Relaxed point defects in CuLiGe4Al2N8 (P1)

Each is one defect in a periodic cell, named by the atoms that it adds and removes. Nearby atoms may have rearranged, and its site needn't be the most stable one. Unless it was free, the lattice is the bulk crystal's, which may come from another functional.

One interstitial Ge atom (Al8Cu4Ge17Li4N32, charge +4), loosely relaxed in r2SCAN:
65
Lattice="-6.2967 5.3828 -5.1048 -6.3012 -5.388 5.1049 -6.2968 5.3932 5.1159" pbc="T T T"
Ge -6.307 4.383 -2.675
N -10.884 1.827 -0.832
N -7.988 1.792 -0.788
N -4.692 1.803 -0.812
N -6.338 4.282 -0.806
N -10.929 7.175 -0.781
N -9.463 4.471 -0.588
Ge -7.904 3.531 -0.187
Al -11.049 3.557 -0.178
Ge -9.45 6.261 -0.179
Ge -9.455 0.858 -0.123
Ge -3.247 0.96 -0.08
Al -4.751 3.555 -0.142
Al -10.995 8.929 -0.112
Cu -6.318 0.798 -0.04
Cu -12.34 1.036 0.14
N -9.468 1.01 1.745
N -4.847 3.442 1.727
N -14.039 3.471 1.735
N -3.175 0.982 1.758
N -11.04 3.552 1.801
N -7.893 3.558 1.79
N -9.486 6.255 1.795
N -14.101 8.88 1.774
N -11.119 8.865 1.762
N -12.611 0.811 2.021
N -6.306 0.827 1.966
N -12.63 6.208 1.953
Ge -6.32 -0.978 2.404
Li -3.176 -0.961 2.406
Li -9.474 -0.936 2.405
Al -7.889 1.683 2.438
Al -14.19 1.75 2.446
Ge -12.659 4.434 2.448
Ge -9.48 4.431 2.383
Ge -6.229 4.374 2.403
Ge -11.017 1.683 2.483
Ge -4.744 1.725 2.459
Al -14.218 7.119 2.454
Ge -11.109 7.158 2.457
Li -7.555 5.53 3.939
N -8.059 -3.549 4.283
N -6.335 -1.131 4.268
N -8.015 1.74 4.296
N -14.289 1.815 4.328
N -10.929 1.797 4.329
N -6.305 4.227 4.294
N -12.615 4.269 4.284
N -9.395 4.508 4.331
N -9.479 -0.929 4.483
N -15.761 4.483 4.457
Ge -7.909 -1.813 4.981
Ge -9.486 0.835 5.015
Cu -6.296 0.784 5.047
Ge -7.793 3.38 5.049
Al -11.072 3.526 5.002
Ge -14.207 3.577 4.971
Cu -12.621 0.818 5.108
N -14.116 3.555 6.833
N -9.488 0.992 6.867
N -11.135 3.502 6.855
N -12.662 0.807 7.164
Li -9.46 -0.96 7.486
Ge -11.038 1.761 7.533
Al -14.202 1.868 7.492

One interstitial Ge atom (Al8Cu4Ge17Li4N32, charge +2), loosely relaxed in r2SCAN:
65
Lattice="-6.2967 5.3828 -5.1048 -6.3012 -5.388 5.1049 -6.2968 5.3932 5.1159" pbc="T T T"
N -7.793 3.511 -3.289
N -4.83 3.499 -3.296
Ge -6.309 4.414 -2.628
N -10.702 7.457 -0.871
N -6.287 4.3 -0.779
N -10.908 1.755 -0.73
N -7.95 1.835 -0.741
N -4.634 1.839 -0.718
N -9.398 4.447 -0.589
Ge -9.397 0.905 -0.053
Ge -3.176 0.89 -0.068
Ge -7.838 3.575 -0.077
Al -4.721 3.607 -0.089
Cu -12.577 0.774 0.017
Cu -6.306 0.828 0.022
Al -10.943 3.467 -0.03
Ge -9.454 6.227 -0.019
Al -10.926 9.134 -0.023
Ge -11.974 5.682 0.314
N -7.791 -1.865 1.849
N -9.472 1.006 1.807
N -3.135 0.998 1.787
N -7.784 3.54 1.788
N -4.82 3.567 1.762
N -4.824 -1.883 1.853
N -14.106 3.484 1.86
N -11.141 3.468 1.855
N -9.432 6.426 1.855
N -12.6 0.818 2.026
N -6.283 0.868 2.096
N -12.626 6.155 2.107
Al -7.935 1.803 2.421
Ge -4.65 1.838 2.378
Ge -6.309 4.437 2.442
Ge -6.307 -0.965 2.475
Li -9.438 -0.923 2.478
Li -3.165 -0.928 2.479
Al -14.178 1.732 2.528
Ge -11.029 1.73 2.527
Li -9.467 4.457 2.457
Al -14.206 7.166 2.511
Ge -12.628 4.309 2.607
Ge -10.976 7.189 2.553
N -8.124 1.932 4.326
N -6.336 4.204 4.321
N -7.983 -3.613 4.384
N -6.356 -1.22 4.371
N -14.286 1.791 4.403
N -10.926 1.79 4.392
Cu -6.285 2.061 4.36
N -12.618 4.261 4.438
N -9.423 -0.903 4.54
N -15.666 4.545 4.548
N -9.533 4.52 4.535
Ge -7.941 -1.902 5.099
Cu -12.608 0.83 5.14
Ge -9.476 0.866 5.077
Ge -14.195 3.523 5.102
Al -11.043 3.527 5.096
Ge -8.002 3.68 5.099
N -9.457 1.021 6.93
N -12.59 0.852 7.162
Li -9.453 -0.918 7.592
Al -14.156 1.781 7.627
Ge -11.019 1.764 7.626

One interstitial Ge atom (Al8Cu4Ge17Li4N32, charge +3, atomic moments summing to 0.8 μB), loosely relaxed in r2SCAN:
65
Lattice="-6.2967 5.3828 -5.1048 -6.3012 -5.388 5.1049 -6.2968 5.3932 5.1159" pbc="T T T"
Ge -6.316 4.386 -2.663
N -10.888 1.809 -0.833
N -7.992 1.779 -0.792
N -4.674 1.801 -0.814
N -6.33 4.282 -0.799
N -10.937 7.189 -0.793
N -9.46 4.476 -0.576
Al -11.05 3.544 -0.187
Ge -7.895 3.521 -0.18
Ge -9.448 6.285 -0.187
Ge -9.457 0.854 -0.115
Ge -3.244 0.94 -0.052
Al -4.743 3.551 -0.143
Al -11.011 8.937 -0.11
Cu -6.308 0.793 -0.049
Cu -12.385 1.014 0.106
N -7.805 -1.814 1.716
N -14.069 3.49 1.737
N -11.116 3.472 1.744
N -4.821 3.46 1.728
N -9.476 6.432 1.716
N -9.471 1.005 1.752
N -3.174 1.001 1.785
N -7.827 3.493 1.752
N -14.088 8.853 1.811
N -11.134 8.89 1.763
N -12.626 0.802 2.007
N -6.297 0.828 1.962
N -12.611 6.199 1.959
Ge -6.308 -0.97 2.408
Li -3.17 -0.963 2.403
Li -9.474 -0.933 2.396
Al -7.884 1.683 2.44
Al -14.187 1.764 2.44
Ge -12.644 4.414 2.433
Ge -9.496 4.45 2.373
Ge -6.239 4.358 2.392
Ge -11.086 7.174 2.442
Ge -11.036 1.682 2.47
Ge -4.744 1.744 2.457
Al -14.205 7.098 2.458
Li -7.617 5.497 3.895
N -8.055 -3.56 4.286
N -6.337 -1.13 4.268
N -8.012 1.748 4.302
N -14.278 1.827 4.309
N -10.928 1.796 4.321
N -6.323 4.228 4.291
N -12.6 4.263 4.279
N -9.475 -0.928 4.47
N -15.762 4.479 4.465
N -9.383 4.482 4.535
Ge -7.909 -1.819 4.981
Ge -9.482 0.838 5.006
Al -11.053 3.524 5.021
Ge -14.196 3.58 4.969
Cu -12.62 0.83 5.107
Cu -6.291 0.79 5.053
Ge -7.818 3.393 5.081
N -9.484 0.986 6.861
N -11.138 3.485 6.875
N -12.669 0.801 7.161
Li -9.459 -0.955 7.497
Ge -11.041 1.743 7.534
Al -14.202 1.889 7.486

One interstitial Ge atom (Al8Cu4Ge17Li4N32, charge +1, atomic moments summing to 0.7 μB), loosely relaxed in r2SCAN:
65
Lattice="-6.2967 5.3828 -5.1048 -6.3012 -5.388 5.1049 -6.2968 5.3932 5.1159" pbc="T T T"
N -7.784 3.5 -3.298
N -4.821 3.488 -3.299
Ge -6.301 4.408 -2.64
N -10.666 7.498 -0.913
N -6.276 4.3 -0.792
N -10.889 1.769 -0.723
N -7.939 1.836 -0.733
N -4.628 1.858 -0.704
N -9.39 4.437 -0.602
Ge -9.392 0.904 -0.055
Ge -3.181 0.897 -0.06
Ge -7.83 3.586 -0.09
Al -4.708 3.625 -0.093
Cu -12.571 0.8 0.024
Cu -6.297 0.82 0.034
Al -10.94 3.498 -0.017
Ge -9.538 6.208 -0.009
Al -10.942 9.12 -0.034
Ge -12.079 5.73 0.292
N -7.792 -1.874 1.848
N -4.815 -1.888 1.848
N -9.474 0.994 1.803
N -3.135 0.998 1.789
N -7.775 3.551 1.772
N -4.816 3.578 1.753
N -14.09 3.478 1.867
N -11.123 3.453 1.87
N -9.428 6.416 1.87
N -12.604 0.817 2.032
N -6.288 0.855 2.096
N -12.589 6.139 2.199
Al -7.941 1.813 2.399
Ge -4.652 1.846 2.38
Ge -6.303 4.442 2.448
Ge -6.305 -0.98 2.479
Li -9.432 -0.93 2.475
Li -3.159 -0.933 2.475
Ge -11.026 1.72 2.537
Li -9.459 4.451 2.468
Al -14.177 7.153 2.516
Al -14.186 1.727 2.553
Ge -12.604 4.302 2.619
Ge -10.971 7.172 2.565
N -8.221 2.01 4.247
Cu -6.32 2.068 4.285
N -6.34 4.264 4.333
N -7.991 -3.614 4.385
N -6.327 -1.296 4.353
N -14.308 1.756 4.427
N -10.956 1.77 4.405
N -9.402 -0.892 4.542
N -12.626 4.236 4.453
N -9.544 4.531 4.545
N -15.671 4.544 4.551
Ge -7.921 -1.905 5.1
Cu -12.628 0.825 5.149
Ge -9.464 0.887 5.064
Ge -14.21 3.495 5.101
Al -11.044 3.517 5.097
Ge -7.999 3.685 5.085
N -9.437 1.023 6.926
N -12.577 0.858 7.169
Li -9.444 -0.924 7.593
Al -14.153 1.775 7.627
Ge -11.002 1.768 7.634

N in place of one Li atom (Al8Cu4Ge16Li3N33, charge -2), loosely relaxed in r2SCAN:
64
Lattice="-6.2967 5.3828 -5.1048 -6.3012 -5.388 5.1049 -6.2968 5.3932 5.1159" pbc="T T T"
N -7.694 3.517 -3.272
N -4.794 3.542 -3.286
Ge -6.254 4.478 -2.618
N -10.902 1.849 -0.834
N -6.277 4.284 -0.764
N -4.573 1.841 -0.749
N -7.988 1.856 -0.748
N -10.905 7.24 -0.744
N -9.414 4.533 -0.641
Al -10.999 3.614 -0.24
Ge -9.468 0.937 -0.075
Ge -7.867 3.605 -0.06
Al -4.693 3.591 -0.062
Ge -9.432 6.302 -0.065
Cu -12.547 0.876 0.029
Cu -6.275 0.874 -0.019
Ge -3.097 0.935 -0.045
Al -11.01 8.978 -0.041
N -11.393 3.427 1.516
N -7.792 -1.822 1.801
N -9.437 1.076 1.789
N -3.132 1.126 1.821
N -7.677 3.529 1.759
N -14.112 3.595 1.812
N -4.781 3.575 1.813
N -9.412 6.558 1.751
N -6.275 0.899 2.014
N -12.554 6.261 2.022
N -12.547 0.897 2.057
Li -3.129 -0.888 2.258
Li -9.441 -0.875 2.449
Ge -6.285 -0.926 2.389
Al -14.137 1.84 2.475
Ge -4.702 1.838 2.494
Al -7.877 1.854 2.469
Ge -12.568 4.462 2.487
Ge -6.289 4.463 2.473
Al -14.129 7.189 2.506
Ge -10.969 7.173 2.493
Ge -10.923 1.911 2.569
N -10.436 3.832 2.819
N -6.308 -1.05 4.257
N -14.292 1.872 4.341
N -7.99 1.871 4.347
N -6.276 4.315 4.346
N -7.951 -3.515 4.35
N -12.687 4.332 4.354
N -9.417 -0.874 4.529
N -10.966 1.713 4.466
N -15.772 4.538 4.545
Al -10.977 3.613 4.778
N -9.353 4.547 4.862
Ge -7.845 -1.777 5.043
Cu -12.671 0.821 5.119
Ge -9.428 0.906 5.06
Cu -6.295 0.869 5.09
Ge -14.219 3.597 5.056
Ge -7.834 3.594 5.08
N -11.135 3.543 6.812
N -9.409 1.06 6.922
N -12.585 0.877 7.142
Ge -11.004 1.832 7.52
Li -9.446 -0.871 7.578
Al -14.158 1.813 7.587

N in place of one Li atom (Al8Cu4Ge16Li3N33, charge -4), loosely relaxed in r2SCAN:
64
Lattice="-6.2967 5.3828 -5.1048 -6.3012 -5.388 5.1049 -6.2968 5.3932 5.1159" pbc="T T T"
N -7.135 5.864 -3.631
N -4.822 3.509 -3.325
Ge -6.274 4.568 -2.667
N -10.797 1.889 -0.787
N -4.541 1.873 -0.76
N -6.318 4.321 -0.76
N -7.934 1.834 -0.713
N -10.877 7.248 -0.745
N -9.437 4.516 -0.598
Ge -7.879 3.6 -0.058
Al -4.712 3.63 -0.097
Ge -9.397 6.305 -0.099
Ge -9.395 0.913 -0.015
Cu -6.2 0.905 0.009
Cu -12.394 1.038 -0.02
Ge -3.048 0.964 0.003
Cu -12.586 6.29 0.023
Al -10.998 8.979 -0.049
Al -11.006 3.559 0.127
N -11.79 2.55 1.73
N -9.388 6.586 1.73
N -7.71 -1.801 1.805
N -4.776 -1.795 1.775
N -9.279 1.011 1.814
N -3.232 1.227 1.832
N -7.723 3.564 1.781
N -4.823 3.637 1.787
N -14.152 3.726 1.813
N -14.027 8.798 1.879
N -10.91 3.952 1.95
N -6.292 0.917 2.056
N -12.578 6.298 2.063
Li -9.423 -0.924 2.434
Li -3.019 -0.804 2.372
Al -14.111 1.896 2.372
Ge -6.232 -0.892 2.491
Al -7.862 1.889 2.526
Ge -4.759 1.908 2.498
Ge -12.554 4.487 2.491
Ge -6.32 4.504 2.472
Al -14.142 7.15 2.545
Ge -10.978 7.191 2.478
Ge -11.02 1.162 2.657
N -7.972 -3.425 4.32
N -14.227 1.879 4.289
N -6.263 4.24 4.297
N -6.245 -1.056 4.363
N -7.951 1.914 4.395
N -12.585 4.344 4.365
N -9.426 -0.81 4.52
N -10.835 1.881 4.455
N -15.715 4.515 4.557
N -9.37 4.588 4.681
Al -10.944 3.65 4.966
Ge -7.858 -1.714 5.051
Cu -12.555 0.891 5.075
Ge -9.385 0.967 5.101
Ge -14.137 3.594 5.05
Ge -7.829 3.666 5.158
N -9.432 1.029 6.967
N -12.566 0.936 7.148
Li -9.489 -0.854 7.601
Al -14.152 1.854 7.59
Ge -10.964 1.871 7.586

N in place of one Li atom (Al8Cu4Ge16Li3N33, charge +1, atomic moments summing to 0.7 μB), loosely relaxed in r2SCAN:
64
Lattice="-6.2967 5.3828 -5.1048 -6.3012 -5.388 5.1049 -6.2968 5.3932 5.1159" pbc="T T T"
N -7.759 3.516 -3.259
N -4.829 3.577 -3.312
Ge -6.299 4.452 -2.633
N -8 1.834 -0.756
N -4.618 1.859 -0.769
N -6.344 4.319 -0.76
N -10.935 7.262 -0.762
N -10.906 1.825 -0.742
N -9.463 4.584 -0.677
Al -10.976 3.602 -0.189
Ge -7.961 3.604 -0.195
Ge -9.449 0.875 -0.071
Ge -3.15 0.952 -0.066
Al -4.77 3.588 -0.062
Ge -9.447 6.361 -0.099
Al -11.038 8.998 -0.074
Cu -6.302 0.891 -0.013
N -9.438 6.612 1.719
N -4.841 -1.889 1.845
N -7.77 -1.802 1.782
N -9.438 0.943 1.808
N -3.151 1.217 1.793
N -10.752 3.529 1.773
N -8.145 3.537 1.778
N -5.038 3.545 1.793
N -13.87 3.555 1.789
N -12.567 0.883 2.018
N -6.301 0.877 2.014
N -12.535 6.265 2.017
Li -3.159 -0.843 2.323
N -9.457 4.104 2.258
Li -9.447 -0.959 2.474
Ge -6.297 -0.934 2.466
Ge -10.959 1.698 2.522
Al -7.907 1.714 2.51
Al -14.131 1.839 2.48
Ge -4.755 1.837 2.494
Ge -12.454 4.496 2.504
Ge -6.448 4.492 2.511
Al -14.152 7.155 2.488
Ge -10.983 7.234 2.476
N -7.982 -3.522 4.336
N -6.293 -1.065 4.335
N -14.265 1.879 4.333
N -12.554 4.316 4.35
N -10.904 1.834 4.373
N -8.003 1.858 4.368
N -6.369 4.319 4.354
N -15.744 4.505 4.497
N -9.452 -0.896 4.608
N -9.463 4.537 4.81
Ge -7.849 -1.797 5.041
Ge -14.168 3.605 5.029
Cu -6.301 -4.506 5.106
Cu -12.608 0.873 5.106
Ge -9.444 0.9 5.074
Cu -6.295 0.88 5.102
Al -11.011 3.576 5.097
Ge -7.913 3.589 5.102
N -9.452 1.038 6.931
N -12.636 0.876 7.127
Li -9.453 -0.926 7.515
Ge -11.03 1.768 7.613
Al -14.187 1.851 7.572

N in place of one Li atom (Al8Cu4Ge16Li3N33, charge -1, atomic moments summing to 0.7 μB), loosely relaxed in r2SCAN:
64
Lattice="-6.2967 5.3828 -5.1048 -6.3012 -5.388 5.1049 -6.2968 5.3932 5.1159" pbc="T T T"
N -7.786 3.604 -3.305
N -4.804 3.578 -3.3
Ge -6.3 4.44 -2.631
N -10.887 1.889 -0.757
N -4.581 1.86 -0.767
N -6.29 4.288 -0.772
N -10.894 7.249 -0.753
N -7.991 1.887 -0.721
N -9.402 4.559 -0.642
Al -10.985 3.667 -0.169
Ge -9.439 0.916 -0.073
Ge -3.117 0.932 -0.076
Al -4.701 3.596 -0.063
Ge -9.421 6.326 -0.066
Al -11.006 8.989 -0.058
Cu -12.545 0.907 0.01
Cu -6.282 0.914 -0.005
Ge -7.878 3.626 -0.029
N -11.211 3.986 1.647
N -7.741 -1.846 1.778
N -9.347 0.912 1.794
N -3.1 1.135 1.793
N -7.729 3.525 1.801
N -14.046 3.581 1.77
N -4.798 3.572 1.811
N -9.436 6.554 1.761
N -12.528 0.867 2.031
N -6.241 0.889 2.016
N -12.647 6.444 2.003
Li -3.163 -0.845 2.307
Ge -6.245 -0.936 2.38
Li -9.384 -0.975 2.455
Al -14.104 1.842 2.471
Al -7.845 1.809 2.477
Ge -4.679 1.835 2.484
Ge -6.302 4.45 2.488
Ge -12.725 4.668 2.464
Ge -10.989 7.223 2.479
Al -14.198 7.305 2.538
Ge -10.874 1.492 2.672
N -10.736 3.302 2.711
N -7.948 -3.531 4.336
N -6.286 -1.042 4.263
N -14.266 1.885 4.331
N -12.649 4.385 4.31
N -8.003 1.882 4.354
N -6.285 4.324 4.356
N -9.401 -0.887 4.55
N -10.92 1.615 4.537
N -15.747 4.527 4.516
Al -10.981 3.546 4.727
N -9.398 4.562 4.658
Ge -7.828 -1.798 5
Ge -14.178 3.615 5.036
Ge -7.878 3.629 5.039
Ge -9.365 0.872 5.144
Cu -6.304 0.891 5.069
Cu -12.7 0.817 5.154
N -11.105 3.524 6.784
N -9.406 1.046 6.996
N -12.575 0.866 7.165
Li -9.445 -0.902 7.568
Al -14.155 1.796 7.573
Ge -11.007 1.837 7.566

N in place of one Cu atom (Al8Cu3Ge16Li4N33, charge +2), loosely relaxed in r2SCAN:
64
Lattice="-6.2967 5.3828 -5.1048 -6.3012 -5.388 5.1049 -6.2968 5.3932 5.1159" pbc="T T T"
N -7.818 3.535 -3.325
N -4.811 3.54 -3.314
Ge -6.324 4.295 -2.621
N -4.637 1.844 -0.763
N -10.814 1.894 -0.774
N -7.952 1.862 -0.761
N -6.309 4.353 -0.783
N -10.903 7.22 -0.747
N -9.437 4.532 -0.586
Ge -9.423 0.909 -0.088
Ge -3.175 0.907 -0.07
Al -11.013 3.612 -0.1
Ge -7.902 3.605 -0.059
Al -4.71 3.594 -0.069
Ge -9.44 6.302 -0.063
Al -11.002 8.969 -0.083
Cu -6.315 0.883 -0.043
N -12.685 0.844 0.521
N -4.831 -1.86 1.803
N -7.781 -1.845 1.805
N -12.641 0.863 1.768
N -9.422 1.044 1.785
N -3.186 1.046 1.793
N -4.821 3.538 1.799
N -14.073 3.567 1.799
N -11.12 3.577 1.784
N -7.779 3.556 1.798
N -9.441 6.45 1.801
N -6.292 0.857 2.006
N -12.587 6.261 2.003
Li -9.444 -0.901 2.447
Li -3.178 -0.897 2.446
Li -9.428 4.526 2.444
Ge -6.302 -0.946 2.471
Al -7.841 1.806 2.475
Ge -4.744 1.805 2.487
Al -14.319 1.891 2.5
Ge -10.857 1.921 2.501
Ge -12.605 4.467 2.484
Ge -6.294 4.453 2.485
Al -14.187 7.174 2.469
Ge -11.005 7.18 2.484
N -6.316 -1.066 4.339
N -10.928 1.835 4.336
N -14.267 1.852 4.344
N -6.303 4.202 4.317
N -12.604 4.32 4.345
N -8.048 -3.507 4.366
N -8.007 1.85 4.353
N -9.452 -0.868 4.52
N -15.73 4.517 4.535
N -9.46 4.52 4.528
Ge -7.89 -1.777 5.034
Ge -9.446 0.898 5.049
Ge -7.896 3.596 5.02
Cu -12.578 0.885 5.059
Cu -6.307 0.885 5.073
Ge -14.172 3.6 5.06
Al -11.027 3.603 5.057
N -9.465 1.047 6.905
N -12.59 0.866 7.117
Li -9.467 -0.881 7.551
Al -14.158 1.802 7.608
Ge -11.025 1.801 7.608

N in place of one Cu atom (Al8Cu3Ge16Li4N33, charge -2), loosely relaxed in r2SCAN:
64
Lattice="-6.2967 5.3828 -5.1048 -6.3012 -5.388 5.1049 -6.2968 5.3932 5.1159" pbc="T T T"
N -7.983 3.485 -3.132
Ge -6.379 4.507 -3.039
N -6.308 4.285 -0.94
N -4.616 1.838 -0.764
N -10.856 1.906 -0.753
N -10.873 7.191 -0.779
N -7.967 1.81 -0.681
N -9.441 4.517 -0.539
Al -4.747 3.613 -0.174
Ge -3.108 0.931 -0.092
Al -11.018 3.594 -0.051
Ge -7.83 3.605 -0.127
Ge -9.411 6.29 -0.06
Al -10.857 8.925 -0.105
Ge -9.475 0.927 -0.043
Cu -6.265 0.879 0.018
N -4.787 3.537 1.705
N -7.78 -1.804 1.815
N -4.851 -1.835 1.826
N -9.451 1.088 1.829
N -3.127 1.063 1.786
N -14.09 3.588 1.804
N -11.11 3.573 1.821
N -7.741 3.595 1.781
N -9.449 6.459 1.803
N -11.094 8.913 1.753
N -6.296 0.895 2.049
N -12.606 6.274 2.038
N -12.581 0.968 2.139
Li -9.468 -0.871 2.443
Ge -4.699 1.829 2.45
Ge -6.226 4.509 2.395
Ge -6.307 -0.91 2.504
Li -3.219 -0.866 2.53
Al -14.151 1.831 2.475
Ge -11.032 1.825 2.513
Al -7.867 1.868 2.488
Ge -12.596 4.465 2.472
Li -9.437 4.509 2.452
Ge -11.022 7.215 2.491
Al -14.205 7.157 2.572
N -5.83 4.444 4.147
N -8.056 -3.447 4.295
N -12.611 4.327 4.336
N -6.311 -1.044 4.368
N -14.289 1.884 4.361
N -10.902 1.881 4.394
N -8.007 1.898 4.371
N -9.445 -0.834 4.507
N -15.648 4.54 4.542
N -9.597 4.544 4.526
Ge -7.897 -1.787 5.036
Cu -12.585 0.752 5.029
Ge -9.465 0.923 5.064
Cu -6.307 0.942 5.111
Ge -14.145 3.607 5.066
Al -11.087 3.606 5.073
Ge -8.142 3.571 5.214
N -6.802 4.75 5.17
N -9.48 1.031 6.937
N -12.609 0.937 7.057
Li -9.467 -0.89 7.563
Al -14.174 1.834 7.594
Ge -11.04 1.813 7.645

N in place of one Cu atom (Al8Cu3Ge16Li4N33, charge +1, atomic moments summing to 0.5 μB), loosely relaxed in r2SCAN:
64
Lattice="-6.2967 5.3828 -5.1048 -6.3012 -5.388 5.1049 -6.2968 5.3932 5.1159" pbc="T T T"
N -7.79 3.543 -3.321
N -4.811 3.527 -3.316
Ge -6.3 4.348 -2.613
N -7.937 1.843 -0.766
N -4.676 1.825 -0.76
N -10.783 1.914 -0.806
N -6.311 4.334 -0.763
N -10.903 7.212 -0.755
N -9.436 4.524 -0.589
Ge -9.438 0.912 -0.095
Ge -3.164 0.918 -0.09
Al -11.015 3.592 -0.094
Ge -7.892 3.591 -0.066
Al -4.72 3.588 -0.075
Ge -9.442 6.293 -0.069
Al -11.021 8.972 -0.087
Cu -6.313 0.891 -0.046
N -12.634 0.942 0.675
N -4.83 -1.853 1.793
N -7.779 -1.833 1.783
N -9.433 1.045 1.783
N -3.164 1.051 1.783
N -11.119 3.55 1.791
N -7.78 3.549 1.791
N -4.821 3.535 1.791
N -14.075 3.552 1.786
N -9.45 6.436 1.788
N -12.582 0.86 2.027
N -6.287 0.856 2.005
N -12.589 6.253 1.991
Li -9.446 -0.906 2.442
Li -3.163 -0.901 2.435
Li -9.437 4.509 2.439
Ge -6.3 -0.949 2.469
Al -7.854 1.806 2.474
Ge -4.728 1.806 2.477
Al -14.254 1.853 2.489
Ge -10.909 1.87 2.512
Ge -6.298 4.447 2.483
Ge -12.603 4.454 2.464
Al -14.179 7.184 2.462
Ge -11.009 7.176 2.477
N -8.152 -3.449 4.266
N -6.319 -1.076 4.336
N -8.01 1.849 4.349
N -14.275 1.857 4.348
N -6.302 4.183 4.294
N -12.606 4.319 4.333
N -10.93 1.848 4.361
N -9.468 -0.857 4.522
N -15.742 4.517 4.527
N -9.452 4.523 4.53
Ge -7.906 -1.795 5.015
Ge -9.454 0.907 5.049
Ge -14.181 3.605 5.044
Al -11.022 3.606 5.048
Ge -7.877 3.604 5.02
Cu -12.606 0.911 5.092
Cu -6.306 0.891 5.058
N -9.457 1.051 6.901
N -12.591 0.866 7.123
Li -9.461 -0.886 7.539
Al -14.176 1.811 7.575
Ge -11.017 1.805 7.602

N in place of one Cu atom (Al8Cu3Ge16Li4N33, charge -1, atomic moments summing to 0.7 μB), loosely relaxed in r2SCAN:
64
Lattice="-6.2967 5.3828 -5.1048 -6.3012 -5.388 5.1049 -6.2968 5.3932 5.1159" pbc="T T T"
N -4.791 3.529 -3.333
N -7.937 3.502 -3.163
Ge -6.346 4.491 -2.896
N -6.313 4.301 -0.902
N -10.861 1.888 -0.754
N -4.64 1.851 -0.768
N -10.885 7.232 -0.771
N -7.963 1.829 -0.701
N -9.456 4.526 -0.551
Al -4.737 3.619 -0.17
Ge -3.158 0.954 -0.081
Al -11.026 3.584 -0.057
Ge -7.855 3.61 -0.128
Ge -9.428 6.3 -0.06
Al -10.819 8.952 -0.065
Ge -9.457 0.938 -0.046
Cu -6.28 0.877 0.021
N -4.789 3.542 1.709
N -7.774 -1.82 1.816
N -4.844 -1.835 1.817
N -9.454 1.083 1.825
N -3.143 1.065 1.794
N -14.089 3.576 1.802
N -11.117 3.56 1.815
N -7.76 3.59 1.777
N -9.45 6.457 1.803
N -12.602 6.271 2.028
N -12.595 0.942 2.111
N -6.299 0.895 2.052
Ge -6.246 4.496 2.337
Li -9.453 4.508 2.443
Li -9.448 -0.872 2.451
Ge -6.305 -0.915 2.501
Li -3.215 -0.865 2.522
Al -14.159 1.826 2.475
Ge -11.041 1.816 2.499
Ge -4.707 1.831 2.458
Al -7.876 1.859 2.486
Ge -12.599 4.461 2.465
Ge -11.023 7.204 2.488
Al -14.193 7.159 2.552
N -5.84 4.442 4.141
N -8.048 -3.492 4.319
N -12.614 4.332 4.331
N -6.313 -1.05 4.363
N -14.294 1.88 4.362
N -10.902 1.873 4.38
N -8.006 1.93 4.371
N -9.433 -0.84 4.507
N -15.638 4.553 4.542
N -9.605 4.565 4.524
Ge -7.888 -1.805 5.036
Cu -12.594 0.808 5.035
Ge -9.457 0.923 5.055
Cu -6.312 0.941 5.1
Ge -14.139 3.604 5.067
Al -11.097 3.6 5.062
Ge -8.184 3.592 5.206
N -6.713 4.67 5.152
N -9.47 1.043 6.926
N -12.596 0.922 7.078
Li -9.454 -0.887 7.554
Al -14.174 1.823 7.604
Ge -11.024 1.821 7.64

N in place of one Al atom (Al7Cu4Ge16Li4N33, charge +2), loosely relaxed in r2SCAN:
64
Lattice="-6.2967 5.3828 -5.1048 -6.3012 -5.388 5.1049 -6.2968 5.3932 5.1159" pbc="T T T"
N -4.815 3.549 -3.268
Ge -6.312 4.428 -2.618
N -7.941 1.824 -0.814
N -4.626 1.83 -0.759
N -10.857 1.821 -0.738
N -6.355 4.29 -0.724
N -10.93 7.226 -0.735
N -9.443 4.493 -0.53
Ge -3.15 0.925 -0.053
Ge -7.917 3.523 -0.061
Al -11.043 3.58 -0.075
Al -4.745 3.571 -0.064
Ge -9.449 6.294 -0.052
Cu -12.535 0.875 0.004
Ge -9.364 0.936 -0.042
Cu -6.341 0.918 0.005
Al -11.014 8.978 -0.024
N -7.766 -1.875 1.814
N -4.832 -1.929 1.827
N -3.111 1.043 1.806
N -4.852 3.491 1.811
N -14.093 3.553 1.805
N -11.148 3.557 1.803
N -9.45 6.433 1.811
N -14.08 8.921 1.759
N -6.126 0.757 1.87
N -9.257 1.278 1.94
N -7.922 3.343 1.941
N -12.586 6.263 1.936
N -12.561 0.853 2.042
Li -3.163 -0.922 2.442
Al -14.164 7.18 2.417
Ge -6.294 -0.961 2.475
Li -9.394 -0.895 2.455
Ge -4.702 1.749 2.489
Al -14.161 1.807 2.477
Ge -11.057 1.867 2.528
N -8.202 2.041 2.54
Ge -6.3 4.349 2.53
Ge -12.628 4.467 2.469
Li -9.539 4.527 2.477
Ge -11.011 7.191 2.488
N -8.095 1.944 3.975
N -12.62 4.327 4.339
N -7.97 -3.553 4.366
N -6.334 -1.043 4.351
N -14.296 1.85 4.356
N -10.961 1.843 4.384
N -6.304 4.311 4.377
N -9.468 -0.896 4.509
N -9.485 4.535 4.534
N -15.739 4.546 4.634
Ge -7.895 -1.807 5.042
Ge -9.488 0.881 4.964
Cu -6.421 0.961 4.981
Ge -7.912 3.66 5.002
Cu -12.643 0.877 5.115
Ge -14.17 3.58 5.073
Al -11.045 3.601 5.077
N -9.424 1.04 6.831
N -12.609 0.764 7.143
Li -9.463 -0.908 7.557
Ge -11.009 1.736 7.589
Al -14.166 1.777 7.602
